Relaxed surfaces of LaGaScN3 (Cc)

Miller indices refer to the conventional cell with roughly a = 10.8 Å, b = 6.2 Å, c = 5.5 Å, beta = 90.3°. A slab's termination, or an adsorbate's site, needn't be the most stable one. Unless it was free, the lattice is the bulk crystal's, which may come from another functional.

A (100) slab (4 Ga, 4 La, 12 N and 4 Sc atoms), relaxed in r2SCAN with the first 10 atoms held:
24
Lattice="5.4822 0 0 0 6.0981 0 0 0 24.7285" pbc="T T F"
N 4.88 0.902 9.997
N 2.139 5.196 9.997
N 1.995 2.295 11.277
N 4.736 3.804 11.277
Ga 0.069 2.034 11.443
Ga 2.81 4.064 11.443
La 2.73 1.228 13.285
N 5.301 1.266 13.288
N 2.56 4.832 13.288
La 5.471 4.87 13.285
La 5.447 1.843 7.847
La 2.706 4.255 7.847
N 2.436 1.987 7.946
N 5.177 4.112 7.946
Sc 2.78 1.096 9.818
Sc 0.039 5.002 9.818
Sc 0.049 2.012 15.343
Sc 2.791 4.087 15.343
N 2.127 2.135 15.447
N 4.868 3.963 15.447
Ga 2.818 0.816 16.604
Ga 0.077 5.282 16.604
N 4.642 0.774 16.711
N 1.901 5.324 16.711

A (010) slab (8 Ga, 8 La, 24 N and 8 Sc atoms), relaxed in r2SCAN:
48
Lattice="5.4822 0 0 0.0076 10.9303 0 0 0 26.3272" pbc="T T F"
N 4.77 1.958 7.973
N 4.761 8.784 8.004
La 2.832 5.498 8.171
Sc 2.838 9.051 8.189
Ga 3.026 1.83 8.513
N 5.069 5.493 8.641
La 0.022 10.898 8.89
N 2.542 0.033 8.98
N 2.173 3.396 9.135
Sc 0.052 3.521 9.06
Ga 0.014 7.353 9.085
N 2.011 7.477 9.232
N 4.741 7.591 10.883
N 4.882 3.355 11.048
Ga 2.821 7.355 11.075
Sc 2.821 3.587 11.173
La 2.753 0.06 11.479
N 5.312 0.064 11.494
N 2.564 5.543 11.871
La 5.468 5.554 11.889
Sc 0.072 8.997 12.124
Ga 0.082 1.937 12.159
N 2.138 8.775 12.226
N 2.009 2.125 12.389
N 4.75 2.125 13.938
N 4.879 8.775 14.102
Ga 2.823 1.937 14.168
Sc 2.813 8.997 14.203
La 2.727 5.554 14.438
N 5.305 5.543 14.457
La 0.012 0.06 14.848
N 2.571 0.064 14.833
Sc 0.08 3.587 15.154
N 2.141 3.355 15.279
Ga 0.08 7.355 15.252
N 2 7.591 15.444
N 4.752 7.477 17.095
N 4.914 3.396 17.192
Ga 2.755 7.353 17.243
N 5.283 0.033 17.348
Sc 2.793 3.521 17.267
La 2.763 10.898 17.437
N 2.327 5.493 17.686
Ga 0.285 1.83 17.815
Sc 0.097 9.051 18.138
La 0.091 5.498 18.156
N 2.02 8.784 18.323
N 2.029 1.958 18.354

A (110) slab (4 Ga, 4 La, 12 N and 4 Sc atoms), relaxed in r2SCAN with the first 9 atoms held:
24
Lattice="5.4822 0 0 0.0038 6.2582 0 0 0 24.6476" pbc="T T F"
N 2.564 3.883 11.162
La 5.475 3.904 11.194
N 4.88 1.555 11.452
Sc 2.805 1.803 11.502
Ga 0.069 0.844 13.145
N 1.995 1.116 13.292
La 2.734 5.101 13.339
N 5.305 5.117 13.373
N 4.736 1.851 14.61
La 2.705 1.953 7.783
N 2.01 4.117 8.025
N 5.032 2.169 8.127
Ga 0.167 3.929 8.143
N 4.73 5.159 9.233
Ga 2.799 5.062 9.525
Sc 0.032 0.789 9.603
N 2.148 0.686 9.764
Ga 2.79 1.793 14.92
Sc 0.056 3.775 14.99
N 2.141 3.606 15.222
N 2.419 0.414 16.297
La 5.432 0.662 16.542
N 4.857 4.718 16.712
Sc 2.827 4.762 16.754

A (310) slab (8 Ga, 8 La, 24 N and 8 Sc atoms), relaxed in r2SCAN with the first 24 atoms held:
48
Lattice="5.4822 0 0 0.0038 10.6554 0 0 0 26.4372" pbc="T T F"
N 2.564 6.791 10.948
N 1.995 0.223 11.048
La 5.475 6.825 10.965
Ga 0.073 10.57 11.057
Sc 0.064 3.328 11.187
N 2.139 3.371 11.437
N 4.736 1.519 11.822
Ga 2.81 1.657 12.098
La 2.734 8.934 12.225
N 5.305 8.964 12.246
Sc 2.805 5.16 12.281
N 4.88 4.919 12.362
N 2.56 1.371 14.075
La 5.471 1.404 14.092
Ga 0.069 5.149 14.184
N 1.995 5.458 14.175
Sc 0.064 8.563 14.315
N 2.139 8.606 14.565
N 4.736 6.754 14.949
Ga 2.81 6.892 15.226
La 2.73 3.513 15.352
N 5.301 3.544 15.374
Sc 2.805 10.394 15.409
N 4.88 10.154 15.489
La 0.005 1.641 7.744
N 2.2 1.56 7.961
N 1.977 5.537 7.995
Sc 0.069 8.716 8.115
Ga 0.187 5.354 8.25
N 1.974 8.715 8.521
N 4.69 6.918 8.642
Ga 2.751 7.025 8.939
N 5.262 3.657 9.044
La 2.715 3.625 9.052
N 4.887 10.402 9.121
Sc 2.709 10.558 9.108
La 5.442 6.686 17.248
N 2.591 6.63 17.313
Ga 5.473 10.366 17.373
N 1.969 10.593 17.377
Sc 0.022 3.181 17.531
N 2.133 3.205 17.699
Ga 2.874 1.498 17.933
N 4.688 1.354 17.99
N 4.987 8.755 18.332
N 4.798 4.826 18.528
Sc 2.863 4.942 18.536
La 2.789 8.746 18.62
